Relaxed structures: amorphous Co68Nb18Sc14

A learned potential made each cell by melting and quenching, and DFT then relaxed it at 0 K.

A cell of the glass, with its volume free (Co68Nb18Sc14), relaxed in r2SCAN:
100
Lattice="11.0658 0 0 0 11.0658 0 0 0 11.0658" pbc="T T T"
Co 1.39 9.884 0.289
Co 8.06 9.1 0.518
Nb 2.594 4.252 0.732
Co 5.108 3.844 0.759
Co 10.825 3.448 0.885
Co 3.567 0.05 1.034
Co 6.077 7.855 0.991
Co 5.803 10.179 0.971
Co 5.622 1.412 1.147
Sc 7.968 2.657 1.085
Co 0.46 5.714 1.184
Co 4.347 6.295 1.167
Sc 1.252 1.449 1.619
Co 1.031 8.013 1.561
Co 7.928 11.037 1.633
Co 8.952 7.273 1.673
Nb 6.738 5.5 1.791
Co 9.248 4.76 2.206
Co 3.614 2.462 2.316
Co 2.448 6.391 2.399
Nb 3.833 8.596 2.353
Sc 10.306 9.573 2.427
Co 1.944 10.253 2.52
Co 9.577 1.298 2.728
Co 4.257 4.727 2.971
Co 5.754 2.958 3.064
Nb 7.049 8.962 3.107
Co 2.009 4.07 3.215
Co 7.133 1.014 3.401
Sc 4.574 0.309 3.47
Sc 10.927 6.333 3.484
Co 5.289 6.848 3.499
Nb 10.839 3.184 3.638
Co 7.915 3.445 3.635
Co 7.95 6.236 3.798
Co 1.648 8.297 3.972
Co 2.087 1.672 4.088
Co 8.863 10.5 4.223
Co 0.076 0.538 4.319
Co 9.208 8.036 4.454
Co 4.471 8.906 4.675
Co 2.294 10.497 4.716
Nb 2.767 6.208 4.778
Sc 6.151 4.913 5.205
Co 0.026 9.38 5.185
Co 6.49 10.524 5.167
Co 6.075 1.989 5.291
Co 6.649 7.79 5.27
Nb 8.663 1.502 5.437
Nb 9.247 4.55 5.367
Sc 3.509 3.182 5.481
Co 0.977 4.67 5.602
Co 0.089 2.462 6.013
Co 4.235 0.174 6.08
Nb 0.001 6.971 6.236
Co 4.63 6.96 6.183
Co 8.455 6.64 6.258
Nb 2.592 8.683 6.512
Nb 8.329 9.351 6.534
Co 10.285 0.005 6.557
Co 5.435 9.185 6.841
Co 7.751 3.004 6.872
Sc 1.733 0.602 7.046
Co 5.337 2.999 7.244
Nb 6.37 0.581 7.61
Co 1.716 3.342 7.558
Co 4.768 5.168 7.65
Nb 2.361 5.871 7.704
Co 6.529 7.205 7.672
Co 10.814 9.09 7.701
Nb 10.543 4.473 7.83
Co 10.351 1.777 8.121
Co 3.93 10.243 8.221
Sc 7.547 4.944 8.268
Co 3.761 1.709 8.373
Co 8.947 7.267 8.378
Co 4.19 7.678 8.387
Co 8.869 10.889 8.549
Co 0.223 6.915 8.645
Co 1.781 8.96 8.874
Co 8.167 2.097 9.01
Co 0.271 10.852 9.107
Co 3.467 3.974 9.238
Sc 6.726 9.151 9.295
Nb 1.246 2.336 9.732
Nb 5.803 2.716 9.76
Co 0.941 4.748 9.833
Co 2.497 0.146 9.871
Co 4.953 0.328 10.021
Co 9.726 3.362 9.95
Nb 5.23 5.934 10.061
Co 7.242 0.413 10.421
Co 7.64 7.043 10.404
Sc 10.293 8.634 10.384
Nb 9.67 5.686 10.647
Sc 2.126 6.892 10.552
Sc 3.959 8.997 10.558
Co 7.362 4.522 10.675
Co 3.556 2.067 10.922
Sc 9.89 0.669 10.954

A cell of the glass, with its volume free (Co68Nb18Sc14), relaxed in r2SCAN:
100
Lattice="11.0843 0 0 0 11.0843 0 0 0 11.0843" pbc="T T T"
Nb 10.434 4.029 0.002
Nb 2.389 4.592 0.308
Co 4.201 8.347 0.289
Co 8.339 2.541 0.491
Nb 7.254 4.86 0.451
Sc 1.28 1.806 0.931
Co 6.118 1.959 1.04
Sc 8.478 7.597 1.027
Co 9.829 0.788 1.11
Co 1.976 9.159 1.052
Co 3.842 1.852 1.433
Co 4.917 3.983 1.365
Sc 7.698 10.439 1.537
Co 6.003 7.988 1.582
Co 10.402 9.286 1.626
Co 2.279 6.851 1.693
Co 4.498 6.215 1.853
Co 0.678 4.686 1.986
Co 5.252 10.474 2.031
Co 9.324 5.369 2.095
Co 11.08 6.97 2.34
Co 0.5 11.075 2.514
Co 7.849 1.65 2.599
Co 3.787 8.57 2.666
Nb 9.98 2.944 2.832
Co 7.206 3.918 2.782
Nb 2.897 11.035 2.84
Co 6.961 6.284 3.105
Co 1.16 8.773 3.22
Sc 2.603 3.442 3.297
Co 6.872 8.761 3.514
Sc 5.298 2.048 3.589
Co 4.803 4.869 3.688
Co 2.506 6.673 3.976
Sc 9.219 7.792 3.992
Co 6.966 0.132 4.072
Sc 9.55 0.104 4.121
Co 0.872 1.586 4.181
Co 8.746 4.889 4.362
Nb 0.341 5.183 4.421
Co 4.936 10.221 4.377
Nb 5.048 7.396 4.683
Co 7.935 2.388 4.828
Co 2.884 9.126 4.837
Co 0.868 10.448 4.943
Co 10.351 2.958 5.327
Nb 6.375 4.578 5.418
Sc 3.143 0.855 5.745
Co 7.461 6.878 5.681
Co 1.592 3.264 5.815
Nb 3.363 5.126 5.783
Sc 0.546 7.966 5.81
Nb 7.231 9.519 5.937
Co 4.519 2.961 6
Co 9.722 5.981 6.2
Nb 6.03 0.924 6.338
Co 10.003 10.074 6.364
Co 8.522 3.915 6.52
Co 3.028 7.512 6.522
Co 4.598 9.412 6.517
Co 1.077 5.657 6.905
Sc 0.512 1.063 7.029
Nb 8.689 1.219 7.056
Co 5.227 6.605 7.089
Co 9.004 8.061 7.09
Co 2.037 9.687 7.201
Co 6.747 2.987 7.637
Nb 2.575 3.407 8.036
Sc 10.512 3.894 7.994
Co 4.987 4.376 7.962
Co 6.7 8.182 7.994
Co 3.638 10.989 8.22
Sc 7.488 5.635 8.309
Co 3.146 5.903 8.324
Co 10.435 6.771 8.301
Co 5.861 10.413 8.314
Co 4.735 1.862 8.375
Co 1.537 7.606 8.364
Co 8.277 10.127 8.377
Nb 10.861 9.541 8.624
Nb 4.251 8.351 8.828
Co 1.696 0.628 9.313
Co 8.372 3.318 9.333
Co 8.628 8.011 9.43
Co 0.967 5.443 9.467
Nb 10.125 1.259 9.708
Co 1.081 2.823 9.739
Sc 7.084 0.958 9.803
Co 2.144 9.419 9.793
Co 5.92 3.305 10
Nb 4.729 5.588 10.234
Co 9.271 5.894 10.186
Co 3.621 2.571 10.349
Co 2.544 7.036 10.429
Co 6.516 7.098 10.376
Co 6.637 9.376 10.359
Co 9.239 9.916 10.64
Sc 4.138 10.981 10.79
Nb 0.137 7.541 10.888
Co 0.454 10.531 11.018

A cell of the glass, with its volume free (Co68Nb18Sc14), relaxed in r2SCAN:
100
Lattice="11.0866 0 0 0 11.0866 0 0 0 11.0866" pbc="T T T"
Co 5.407 3.276 0.057
Co 3.729 10.261 0.132
Co 6.891 4.962 0.239
Co 8.218 9.114 0.157
Co 5.94 9.476 0.208
Co 7.825 2.536 0.327
Co 10.49 8.941 0.67
Nb 8.656 6.713 0.96
Sc 5.818 0.827 1.139
Co 0.349 0.048 1.196
Co 2.204 8.865 1.218
Sc 0.106 4.627 1.378
Nb 4.535 7.495 1.442
Co 4.348 4.898 1.669
Co 9.818 2.324 1.842
Co 0.097 7.118 1.805
Co 3.69 2.455 1.908
Sc 8.854 10.906 1.91
Co 1.205 2.275 1.968
Co 8.544 4.29 1.992
Co 2.248 6.43 2.079
Co 6.864 8.514 2.196
Nb 2.719 0.208 2.409
Co 4.827 9.812 2.483
Co 6.645 6.057 2.604
Nb 6.22 3.512 2.667
Co 9.174 8.472 2.814
Co 2.333 4.152 2.887
Nb 0.488 9.302 3.03
Co 7.957 1.94 3.196
Co 9.555 6.068 3.267
Co 10.988 0.89 3.439
Co 4.931 1.273 3.525
Co 2.946 8.293 3.488
Co 3.921 6.012 3.623
Co 5.317 7.993 4.03
Sc 10.342 3.403 4.118
Co 4.307 3.526 4.168
Sc 1.04 6.129 4.198
Co 7.949 4.585 4.438
Sc 6.553 10.538 4.431
Co 3.735 10.138 4.65
Co 1.551 11.062 4.647
Nb 7.816 7.482 4.664
Nb 2.171 2.495 4.833
Nb 9.658 10.213 4.954
Co 10.436 7.891 5.068
Nb 5.714 5.474 5.186
Co 8.631 1.3 5.259
Co 1.491 8.92 5.437
Co 2.852 5.023 5.568
Co 9.82 5.676 5.565
Co 4.156 1.142 5.653
Sc 6.534 2.673 5.994
Nb 3.592 7.41 5.982
Nb 11.07 1.447 6.285
Co 9.137 3.51 6.532
Co 0.766 4.191 6.516
Co 6.159 7.838 6.481
Co 7.896 9.795 6.49
Co 1.028 6.812 6.608
Co 3.948 3.42 6.714
Co 2.292 0.103 6.807
Co 7.782 5.529 6.768
Co 8.876 7.747 7.043
Nb 4.706 9.876 6.972
Co 6.492 0.376 7.169
Nb 10.886 9.495 7.36
Co 2.361 8.876 7.616
Co 4.516 1.452 7.896
Sc 8.806 0.866 8.022
Sc 10.171 5.723 8.092
Nb 2.04 2.379 8.23
Nb 2.685 5.366 8.151
Sc 5.72 5.951 8.203
Co 10.512 3.079 8.291
Co 0.467 0.497 8.638
Co 1.08 7.388 8.824
Sc 7.243 8.996 8.79
Nb 7.878 3.83 8.87
Co 4.68 3.62 8.963
Co 3.004 10.917 8.977
Co 9.818 8.248 9.341
Co 6.403 1.888 9.402
Co 8.101 6.448 9.448
Co 5.42 10.828 9.441
Sc 4.106 8.293 9.454
Co 0.735 4.603 9.594
Nb 1.2 9.56 10.092
Co 9.812 10.45 10.075
Co 4.079 1.58 10.251
Co 7.675 0.252 10.41
Sc 10.552 1.963 10.55
Co 4.555 5.603 10.498
Co 9.36 4.443 10.647
Co 10.656 6.554 10.599
Co 6.384 7.208 10.833
Co 2.017 0.94 10.931
Nb 2.092 6.591 10.86
Sc 2.621 3.644 10.978

A cell of the glass, with its volume free (Co68Nb18Sc14), relaxed in r2SCAN:
100
Lattice="11.0383 0 0 0 11.0383 0 0 0 11.0383" pbc="T T T"
Sc 2.349 8.485 0.114
Co 9.648 0.476 0.247
Co 0.011 9.598 0.316
Co 10.911 2.484 0.714
Co 5.671 2.955 0.83
Sc 3.576 4.324 0.767
Nb 5.512 9.27 0.84
Co 4.403 6.943 0.93
Co 7.503 11.004 1.133
Co 2.724 10.828 1.234
Co 1.042 4.512 1.378
Co 6.856 6.898 1.352
Co 2.201 2.225 1.488
Sc 10.506 7.124 1.472
Co 9.657 4.156 1.791
Co 7.413 4.512 1.839
Co 4.709 0.785 1.857
Co 0.595 0.504 2.01
Co 2.394 6.475 2.16
Co 1.046 9.036 2.342
Co 9.355 1.591 2.403
Nb 9.655 10.096 2.492
Co 7.84 8.553 2.61
Nb 6.966 2.127 2.688
Nb 5.257 5.355 2.947
Co 0.344 2.858 3.056
Co 4.409 2.947 3.094
Co 11.018 5.402 3.242
Sc 3.467 8.891 3.203
Co 5.807 7.706 3.416
Sc 6.342 10.374 3.626
Sc 2.554 0.995 3.717
Sc 8.309 6.026 3.656
Nb 2.421 4.245 3.765
Co 9.04 3.397 4.03
Co 9.917 8.091 4.072
Co 0.722 9.912 4.348
Co 6.558 3.804 4.383
Nb 1.169 7.155 4.443
Co 3.653 6.522 4.571
Co 5.339 1.602 4.72
Nb 10.517 1.126 4.761
Co 8.725 10.408 4.875
Co 7.805 1.736 5.251
Co 4.233 10.668 5.267
Nb 10.927 4.565 5.414
Co 1.253 2.534 5.48
Co 6.05 6.318 5.523
Co 4.968 8.526 5.495
Co 4.645 4.353 5.584
Nb 7.683 8.252 5.625
Co 2.419 8.634 5.968
Co 1.893 11.006 6.116
Co 9.649 6.842 6.204
Nb 3.481 2.089 6.322
Sc 7.912 4.489 6.306
Co 2.395 4.695 6.256
Sc 10.714 9.207 6.542
Co 9.814 2.674 6.694
Sc 6.491 10.915 6.745
Co 5.906 2.825 6.828
Co 0.903 6.634 6.889
Co 9.069 0.315 7.007
Nb 3.846 6.572 7.081
Co 0.357 0.82 7.454
Co 5.948 8.013 7.625
Nb 3.827 9.876 7.61
Co 7.766 2.064 7.832
Co 10.286 5.098 7.757
Nb 1.031 3.159 7.886
Co 5.941 5.348 7.998
Co 8.139 9.043 8.221
Co 2.691 1.172 8.425
Nb 8.205 6.558 8.46
Co 2.269 7.764 8.49
Co 5.046 1.072 8.566
Nb 3.898 3.794 8.598
Co 1.776 5.376 8.645
Co 1.437 9.89 8.56
Co 8.238 4.084 8.812
Co 9.898 1.949 9.101
Nb 10.012 10.376 9.138
Sc 10.89 7.514 9.333
Co 7.751 0.403 9.429
Co 6.14 2.89 9.389
Co 6.112 9.846 9.375
Co 4.37 8.354 9.516
Co 4.002 6.136 9.707
Co 6.412 7.437 9.949
Co 3.772 10.599 10.094
Sc 10.525 4.579 10.215
Sc 1.188 0.748 10.336
Co 1.848 3.258 10.267
Nb 6.183 5.051 10.615
Co 3.791 1.871 10.679
Co 5.858 0.822 10.811
Co 1.843 5.972 10.804
Sc 8.197 2.635 11.001
Co 8.495 5.97 11.022
Nb 8.32 8.783 10.957
